Relaxed structures from a DFT study of these cases:
- HfCl4 adsorbed on a full inhibitor layer of butylphosphonic acid (bound by BuPO3H2 → PC4H10O3* + ½ H2; 5.4 per nm²) on bare W(110)
- the reaction HfCl4 → HfCl3* + Cl* at a full inhibitor layer of butylphosphonic acid (bound by BuPO3H2 → PC4H10O3* + ½ H2; 5.4 per nm²) on bare W(110)
- the reaction [C4H10O3P]H* + HfCl4 → [C4H10O3P]HfCl3* + HCl at a full inhibitor layer of butylphosphonic acid (bound by BuPO3H2 → PC4H10O3* + ½ H2; 5.4 per nm²) on bare W(110)
- HfCl4 adsorbed on a full inhibitor layer of butylphosphonic acid (bound by BuPO3H2 → PC4H10O3* + ½ H2; 5.4 per nm²), less one molecule per cell, on bare W(110)
- the reaction HfCl4 → HfCl3* + Cl* at a full inhibitor layer of butylphosphonic acid (bound by BuPO3H2 → PC4H10O3* + ½ H2; 5.4 per nm²), less one molecule per cell, on bare W(110)

They can include metastable forms and reference structures, such as a clean host or a free molecule. Learned potentials proposed many of the starting structures, and made any amorphous part.

A slab (C28Cl4H70HfO21P7W84), relaxed in r2SCAN+rVV10 with the first 42 atoms held:
215
Lattice="12.9382 0 0 -5.9863 11.47 0 0 0 32.5" pbc="T T F"
W 3.862 0.273 6
W 11.586 0.819 6
W 6.373 1.365 6
W 1.159 1.912 6
W 8.883 2.458 6
W 3.669 3.004 6
W -1.545 3.55 6
W 6.179 4.096 6
W 0.965 4.643 6
W 8.69 5.189 6
W 3.476 5.735 6
W -1.738 6.281 6
W 5.986 6.827 6
W 0.772 7.374 6
W 8.497 7.92 6
W 3.283 8.466 6
W -1.931 9.012 6
W 5.793 9.558 6
W 0.579 10.104 6
W -4.635 10.651 6
W 3.09 11.197 6
W 0 0 8.235
W 7.724 0.546 8.235
W 2.51 1.092 8.235
W 10.235 1.639 8.235
W 5.021 2.185 8.235
W -0.193 2.731 8.235
W 7.531 3.277 8.235
W 2.317 3.823 8.235
W 10.042 4.37 8.235
W 4.828 4.916 8.235
W -0.386 5.462 8.235
W 7.338 6.008 8.235
W 2.124 6.554 8.235
W -3.09 7.101 8.235
W 4.635 7.647 8.235
W -0.579 8.193 8.235
W 7.145 8.739 8.235
W 1.931 9.285 8.235
W -3.283 9.832 8.235
W 4.441 10.378 8.235
W -0.772 10.924 8.235
W 8.488 7.901 10.443
W -1.932 9.021 10.436
W 3.872 0.295 10.472
W 11.595 0.827 10.475
W 6.374 1.362 10.478
W 1.151 1.914 10.476
W 8.876 2.463 10.478
W 3.668 3.011 10.49
W -1.545 3.543 10.485
W 6.174 4.089 10.487
W 0.967 4.642 10.486
W 8.691 5.186 10.47
W 3.479 5.733 10.47
W -1.734 6.279 10.459
W 5.976 6.808 10.474
W 0.775 7.376 10.451
W 3.283 8.452 10.458
W 5.788 9.548 10.474
W 0.587 10.113 10.454
W -4.64 10.65 10.452
W 3.099 11.21 10.483
W 7.527 3.23 12.636
W 2.291 3.86 12.626
W -0.449 5.483 12.608
W -3.066 7.13 12.61
W -0.575 8.249 12.633
W 7.141 8.686 12.648
W 1.921 9.278 12.583
W -3.296 9.803 12.567
W 4.501 10.348 12.633
W -0.78 10.958 12.633
W -5.926 11.444 12.64
W 7.807 0.549 12.711
W 2.55 1.055 12.66
W 10.242 1.627 12.703
W 5.031 2.222 12.725
W -0.186 2.755 12.726
W 9.991 4.393 12.681
W 7.353 5.976 12.677
W 2.059 6.591 12.684
W 4.595 7.62 12.673
W 4.799 4.914 12.751
O 1.203 3.281 14.556
Cl 1.968 10.43 14.7
O 2.722 0.79 14.778
Cl 11.567 1.925 14.81
O 4.918 5.11 14.837
O 7.578 6.031 14.786
O 1.68 6.759 14.814
O -3.029 7.156 14.823
O 4.495 7.583 14.842
O -0.424 8.316 14.758
O 7.105 8.712 14.772
O -1.011 10.952 14.795
O -5.816 11.246 14.765
O 4.961 2.435 14.909
O -3.254 9.782 14.878
O 9.733 4.698 14.967
H -1.542 6.171 15.002
O -0.606 5.855 15.067
H -2.942 8.858 15.081
H 4.555 9.141 15.137
O 4.935 10.07 15.052
P 8.986 6.032 15.34
P 6.519 9.992 15.341
P -2.44 11.102 15.3
Hf 9.316 2.678 15.372
P 0.314 7.148 15.374
O 7.326 3.139 15.547
H 3.612 3.052 15.584
H 5.988 0.279 15.689
P 4.628 6.32 15.71
H 2.555 6.237 15.946
P 6.037 2.411 15.987
P 1.471 3.216 16.05
O 2.987 3.365 16.304
O 6.305 0.931 16.38
H 1.118 0.934 16.479
O 3.334 6.128 16.566
H 6.527 7.26 16.601
O 0.849 4.443 16.821
Cl 9.094 0.852 16.911
H -0.124 4.317 16.938
H 1.073 9.515 16.911
C 0.87 1.842 17.019
H 6.413 5.584 17.028
C 5.847 6.513 17.001
H -0.218 1.913 17.057
C 8.93 6.187 17.126
C 0.519 7.439 17.129
H 2.439 8.439 17.093
C 6.728 9.964 17.133
C -2.488 11.241 17.083
H 3.616 0.843 17.263
H 8.185 6.949 17.339
H -5.236 10.425 17.315
H -3.523 11.018 17.344
H -1.878 6.011 17.424
H 6.83 8.923 17.443
Cl 10.736 3.484 17.454
H 5.106 4.083 17.455
H 8.545 5.242 17.518
H -0.473 7.614 17.542
C 1.424 8.635 17.45
H 11.481 0.207 17.585
C 5.521 3.084 17.568
H 0.904 6.524 17.579
H -2.534 7.629 17.689
C -2.72 6.56 17.843
H -1.595 9.396 17.774
H 4.687 10.161 17.776
H -0.517 10.78 17.785
H 4.69 2.454 17.894
C 5.646 10.66 17.948
C -1.54 10.468 17.987
H 7.407 3.772 18.383
C 5.313 6.869 18.385
H 4.809 7.842 18.353
C 1.43 1.889 18.458
H 2.441 2.312 18.471
H 7.139 2.062 18.589
C 6.633 3.032 18.617
H 4.541 6.148 18.67
H 1.541 0.857 18.804
C 1.445 8.948 18.945
H 2.017 9.871 19.083
H 0.49 3.684 19.2
C -2.808 6.25 19.334
H 7.124 7.677 19.254
H 0.425 9.174 19.27
H -4.006 10.228 19.322
H 9.831 5.203 19.442
H 6.955 5.947 19.424
C 5.945 10.696 19.441
H -0.445 2.231 19.457
C 0.573 2.63 19.477
C 6.393 6.886 19.462
C -1.881 10.724 19.459
H 3.992 0.335 19.609
H -0.72 5.81 19.647
H 3.038 7.607 19.551
H 6.851 11.285 19.617
H 10.51 0.809 19.849
H 1.431 6.926 19.76
H 9.337 6.851 19.791
C 2.014 7.847 19.83
H 6.168 9.686 19.802
H -2.987 8.918 19.902
C -3.132 9.998 19.937
C 6.086 3.287 20.017
H 5.493 4.208 20.016
H -1.132 7.496 19.959
C -1.489 6.468 20.06
H -1.036 10.423 20.084
H 3.898 10.663 20.152
C 4.789 11.292 20.234
H 5.391 2.48 20.277
H 7.865 4.209 20.844
C 1.162 2.509 20.875
H 2.172 2.928 20.914
C 5.816 7.08 20.858
H 5.249 8.012 20.928
H 2.015 8.151 20.879
H -3.384 10.268 20.964
H 7.79 2.465 21.073
C 7.19 3.378 21.062
H -1.577 6.25 21.126
H 5.133 6.266 21.113
H 1.227 1.462 21.185
H 5.037 11.388 21.293
H 0.555 3.037 21.613
H 6.602 7.108 21.615
H 6.784 3.529 22.063

A slab (C28H70O21P7W84), relaxed in r2SCAN+rVV10 with the first 42 atoms held:
210
Lattice="12.9382 0 0 -5.9863 11.47 0 0 0 30" pbc="T T F"
W 3.862 0.273 6
W 11.586 0.819 6
W 6.373 1.365 6
W 1.159 1.912 6
W 8.883 2.458 6
W 3.669 3.004 6
W -1.545 3.55 6
W 6.179 4.096 6
W 0.965 4.643 6
W 8.69 5.189 6
W 3.476 5.735 6
W -1.738 6.281 6
W 5.986 6.827 6
W 0.772 7.374 6
W 8.497 7.92 6
W 3.283 8.466 6
W -1.931 9.012 6
W 5.793 9.558 6
W 0.579 10.104 6
W -4.635 10.651 6
W 3.09 11.197 6
W 0 0 8.235
W 7.724 0.546 8.235
W 2.51 1.092 8.235
W 10.235 1.639 8.235
W 5.021 2.185 8.235
W -0.193 2.731 8.235
W 7.531 3.277 8.235
W 2.317 3.823 8.235
W 10.042 4.37 8.235
W 4.828 4.916 8.235
W -0.386 5.462 8.235
W 7.338 6.008 8.235
W 2.124 6.554 8.235
W -3.09 7.101 8.235
W 4.635 7.647 8.235
W -0.579 8.193 8.235
W 7.145 8.739 8.235
W 1.931 9.285 8.235
W -3.283 9.832 8.235
W 4.441 10.378 8.235
W -0.772 10.924 8.235
W -1.533 3.542 10.45
W 0.772 7.375 10.44
W -1.935 9.016 10.446
W 3.864 0.283 10.468
W 11.584 0.82 10.475
W 6.381 1.375 10.484
W 1.153 1.903 10.471
W 8.901 2.467 10.479
W 3.669 3.015 10.478
W 6.183 4.1 10.485
W 0.98 4.649 10.474
W 8.691 5.179 10.492
W 3.482 5.739 10.474
W -1.738 6.271 10.471
W 5.976 6.821 10.484
W 8.489 7.9 10.457
W 3.278 8.465 10.474
W 5.784 9.554 10.491
W 0.58 10.11 10.454
W -4.65 10.647 10.462
W 3.09 11.202 10.456
W 10.267 1.641 12.598
W -0.184 2.719 12.64
W 2.296 3.85 12.632
W -0.412 5.47 12.568
W -3.049 7.117 12.641
W -0.563 8.229 12.633
W 1.935 9.314 12.56
W -3.312 9.796 12.58
W -0.785 10.933 12.64
W -0.003 0.023 12.699
W 7.731 0.545 12.661
W 2.539 1.05 12.654
W 5.024 2.204 12.676
W 7.563 3.266 12.696
W 10.065 4.345 12.744
W 4.81 4.906 12.736
W 7.381 5.991 12.699
W 2.069 6.586 12.671
W 4.598 7.62 12.693
W 7.125 8.718 12.673
W 4.432 10.377 12.675
O 1.225 3.273 14.559
O 2.703 0.793 14.799
O 7.514 3.181 14.835
O 9.899 4.574 14.823
O 4.97 5.028 14.831
O 7.682 5.965 14.795
O 1.748 6.794 14.836
O -0.322 8.396 14.775
O 7.054 8.808 14.798
O -1.012 10.946 14.84
O 6.887 11.371 14.829
O 5.115 2.222 14.852
O -2.958 7.062 14.901
O 4.573 7.515 14.877
O -3.272 9.781 14.893
H -2.957 8.861 15.095
H 4.499 9.068 15.14
O 4.793 10.033 15.102
H 6.44 0.07 15.162
O 7.189 0.731 15.186
H -1.493 6.295 15.176
P 9.117 5.813 15.29
O -0.549 5.975 15.341
P -2.451 11.107 15.3
P 6.539 2.191 15.406
P 0.421 7.255 15.417
P 6.389 10.049 15.361
H 3.697 2.83 15.681
P 4.709 6.233 15.714
P 1.537 3.18 16.032
H 2.635 6.183 15.956
H 0.26 4.862 16.308
H 1.036 0.941 16.441
O 3.053 3.131 16.379
H 1.468 9.623 16.545
H -0.364 1.952 16.607
O 3.41 6.045 16.57
H 6.665 7.096 16.655
O 1.028 4.471 16.789
C 0.693 1.87 16.882
H 2.724 8.47 16.948
H 6.453 5.416 17.033
C 5.934 6.374 17.017
C 9.086 5.722 17.094
C 0.745 7.659 17.135
C 6.623 9.974 17.148
C -2.497 11.143 17.092
C 6.385 2.406 17.179
H 6.064 3.444 17.323
H 8.545 4.803 17.343
C 1.736 8.829 17.251
H -1.966 9.073 17.289
H -5.37 10.489 17.339
H 3.819 0.666 17.415
H -1.838 4.982 17.366
H 6.807 8.924 17.391
H -3.548 11.067 17.372
H 5.54 1.791 17.505
H 8.486 6.556 17.462
H -0.627 10.185 17.458
H 8.506 2.564 17.603
H -2.017 6.711 17.59
H 1.137 6.769 17.632
H -0.207 7.906 17.609
C -1.674 10.035 17.73
H 11.285 0.09 17.807
C -2.496 5.746 17.789
H 4.614 9.956 17.913
H 7.805 1.005 17.984
C 7.614 2.083 18.022
C 5.538 10.524 18.066
C 0.892 1.958 18.407
C 5.388 6.711 18.402
H 4.905 7.696 18.388
H 1.766 2.572 18.653
H -0.556 3.5 18.719
H 4.601 5.999 18.664
C 1.809 9.408 18.665
H 2.6 10.164 18.682
H 1.119 0.96 18.796
H 11.745 1.882 18.907
H 0.884 9.946 18.892
C -0.327 2.514 19.131
H -3.398 8.462 19.232
C -1.831 9.952 19.246
C -2.604 5.546 19.299
H 7.216 7.456 19.284
H 6.994 5.731 19.439
H -4.001 10.113 19.355
C 7.404 2.528 19.467
H 7.351 3.623 19.495
H 10.107 4.494 19.506
C 6.461 6.687 19.485
H 2.962 7.786 19.541
C 5.986 10.414 19.522
H -0.452 5.482 19.612
H -1.061 9.286 19.648
H 9.484 6.12 19.686
C 2.061 8.368 19.75
C -3.201 9.444 19.674
H 6.302 9.383 19.708
H -1.638 10.938 19.686
H 6.882 11.026 19.663
H 6.426 2.171 19.811
H 1.23 7.663 19.826
H -1.188 7.049 19.934
C -1.336 5.97 20.029
H 9.478 2.33 20.058
H 10.652 0.398 20.429
C 8.486 2.032 20.409
H 4.034 10.223 20.445
H 8.473 0.942 20.468
C 4.942 10.821 20.546
C -0.13 2.606 20.636
H 2.179 8.837 20.729
H -3.273 9.343 20.758
H 0.691 3.284 20.883
C 5.877 6.878 20.878
H 5.308 7.809 20.945
H 0.108 1.627 21.061
H -1.027 2.975 21.138
H -1.378 5.734 21.094
H 5.194 6.062 21.124
H 8.358 2.424 21.42
H 6.655 6.907 21.644
H 5.315 10.688 21.564

A slab (C28Cl4H70HfO21P7W84), relaxed in r2SCAN+rVV10 with the first 42 atoms held:
215
Lattice="12.9382 0 0 -5.9863 11.47 0 0 0 32.5" pbc="T T F"
W 3.862 0.273 6
W 11.586 0.819 6
W 6.373 1.365 6
W 1.159 1.912 6
W 8.883 2.458 6
W 3.669 3.004 6
W -1.545 3.55 6
W 6.179 4.096 6
W 0.965 4.643 6
W 8.69 5.189 6
W 3.476 5.735 6
W -1.738 6.281 6
W 5.986 6.827 6
W 0.772 7.374 6
W 8.497 7.92 6
W 3.283 8.466 6
W -1.931 9.012 6
W 5.793 9.558 6
W 0.579 10.104 6
W -4.635 10.651 6
W 3.09 11.197 6
W 0 0 8.235
W 7.724 0.546 8.235
W 2.51 1.092 8.235
W 10.235 1.639 8.235
W 5.021 2.185 8.235
W -0.193 2.731 8.235
W 7.531 3.277 8.235
W 2.317 3.823 8.235
W 10.042 4.37 8.235
W 4.828 4.916 8.235
W -0.386 5.462 8.235
W 7.338 6.008 8.235
W 2.124 6.554 8.235
W -3.09 7.101 8.235
W 4.635 7.647 8.235
W -0.579 8.193 8.235
W 7.145 8.739 8.235
W 1.931 9.285 8.235
W -3.283 9.832 8.235
W 4.441 10.378 8.235
W -0.772 10.924 8.235
W -1.551 3.531 10.449
W -1.931 9.017 10.45
W 3.863 0.279 10.463
W 11.594 0.822 10.476
W 6.376 1.368 10.47
W 1.152 1.904 10.472
W 8.892 2.465 10.458
W 3.663 3.015 10.475
W 6.18 4.104 10.468
W 0.968 4.64 10.479
W 8.691 5.19 10.471
W 3.475 5.744 10.48
W -1.723 6.282 10.452
W 5.977 6.823 10.482
W 0.785 7.387 10.462
W 8.489 7.911 10.45
W 3.275 8.466 10.486
W 5.784 9.556 10.486
W 0.583 10.098 10.469
W -4.645 10.65 10.466
W 3.092 11.199 10.479
W 7.701 0.554 12.628
W 7.559 3.282 12.638
W 10.059 4.375 12.637
W -0.394 5.45 12.556
W -3.044 7.12 12.629
W -3.304 9.812 12.592
W -0.791 10.924 12.643
W 0.005 0.009 12.692
W 2.536 1.061 12.654
W 10.228 1.638 12.664
W 5.038 2.196 12.657
W -0.207 2.72 12.692
W 2.329 3.833 12.651
W 4.845 4.912 12.71
W 7.388 6.006 12.685
W 2.071 6.589 12.682
W 4.608 7.615 12.699
W -0.569 8.202 12.666
W 7.126 8.727 12.67
W 1.938 9.34 12.678
W 4.445 10.352 12.654
O -0.484 8.22 14.749
O 2.749 0.872 14.84
O 5.161 2.239 14.787
O -0.158 2.652 14.786
O 7.557 3.225 14.837
O 5.069 4.993 14.767
O 7.666 6.021 14.835
O -2.965 7.116 14.771
O 7.057 8.805 14.767
O 9.801 4.601 14.939
O 4.611 7.463 14.892
O -3.233 9.853 14.949
O -0.982 10.976 14.852
O 6.915 11.363 14.883
O 2.268 3.496 15.017
O 1.64 6.828 14.955
Cl 10.066 1.407 15.144
H 2.725 2.613 15.066
H 9.165 3.858 15.112
H -2.828 8.968 15.123
H 6.318 0.164 15.192
O 7.153 0.768 15.248
H 4.629 8.917 15.199
O 1.743 9.333 15.19
O 4.818 9.944 15.213
P 9.093 6.018 15.337
P 6.525 2.303 15.434
H 0.881 5.641 15.383
P 6.484 10.038 15.44
P -2.409 11.179 15.366
P 0.851 8.076 15.47
P 0.787 3.425 15.644
P 4.742 6.15 15.697
O 0.355 4.894 15.843
H 2.653 6.22 15.914
Hf 2.859 10.87 16.212
O 3.41 5.846 16.452
H 6.576 5.371 16.874
H 6.537 7.106 16.877
H 0.966 1.594 17.046
C 5.922 6.223 17.048
H 5.525 3.505 17.12
H -1.634 5.337 17.129
C 9.274 6.107 17.125
H -0.687 7.504 17.073
C 0.915 2.668 17.24
C 6.22 2.659 17.159
C 0.355 7.822 17.192
H 7.599 9.029 17.189
C 6.762 9.734 17.193
C -2.404 11.306 17.152
H -3.439 7.159 17.338
H 4.511 0.351 17.406
H 2.758 0.505 17.408
H 5.646 1.812 17.536
H 5.879 9.158 17.491
H 3.029 2.858 17.616
H 10.092 4.156 17.565
H 8.331 5.891 17.619
H 0.334 8.83 17.61
Cl 3.454 8.939 17.601
H -0.049 2.84 17.734
C -2.562 5.207 17.692
H -1.673 9.353 17.711
H -3.423 9.503 17.763
Cl 0.978 11.023 17.827
H 8.212 2.225 17.881
H 7.794 3.922 17.919
H 2.126 6.78 17.913
H 12.411 0.258 17.964
Cl 9.997 0.586 18.031
C -2.487 10.028 17.98
C 7.397 2.918 18.091
C 2.087 3.152 18.095
H 2.111 4.244 18.14
H 0.634 5.889 18.093
C 1.077 6.885 18.168
C 6.991 10.837 18.223
H -4.891 11.114 18.239
C 5.362 6.2 18.47
H 4.829 5.258 18.646
H 4.623 6.992 18.593
C -2.329 5.504 19.166
H -1.91 6.51 19.261
H 7.039 7.276 19.273
H 1.84 1.492 19.426
H -0.427 4.5 19.354
C 2.021 2.567 19.5
H 7.164 5.538 19.461
C 6.461 6.376 19.514
H 5.51 10.043 19.537
C -2.42 10.357 19.469
C 6.984 2.756 19.551
C 0.998 7.38 19.607
H 1.378 8.406 19.646
C 6.556 10.357 19.608
H 6.542 1.761 19.666
H -1.816 3.479 19.739
H 9.646 5.534 19.688
H -1.446 10.81 19.686
H -3.171 11.121 19.694
H 4.145 2.341 19.821
H 6.197 3.479 19.794
C -1.41 4.491 19.828
H -0.045 7.419 19.937
H 7.132 9.465 19.883
H 1.149 2.975 20.022
H -3.579 8.639 20.113
H 8.922 2.163 20.297
C 3.287 2.818 20.3
H 2.854 6.481 20.253
H -1.835 8.43 20.267
H 12.15 0.857 20.41
H 3.501 3.887 20.375
C -2.646 9.151 20.366
C 8.147 2.898 20.521
H 8.599 3.891 20.462
H 1.44 5.463 20.53
C 1.802 6.494 20.549
C 6.693 11.413 20.693
H 0.786 0.204 20.879
H -1.266 4.706 20.889
C 5.91 6.487 20.927
H 5.245 7.35 21.017
H 5.335 5.596 21.195
H 3.209 2.42 21.314
H -2.701 9.443 21.416
H 7.822 2.746 21.552
H 1.75 6.846 21.581
H 6.27 11.062 21.636
H 6.709 6.599 21.662
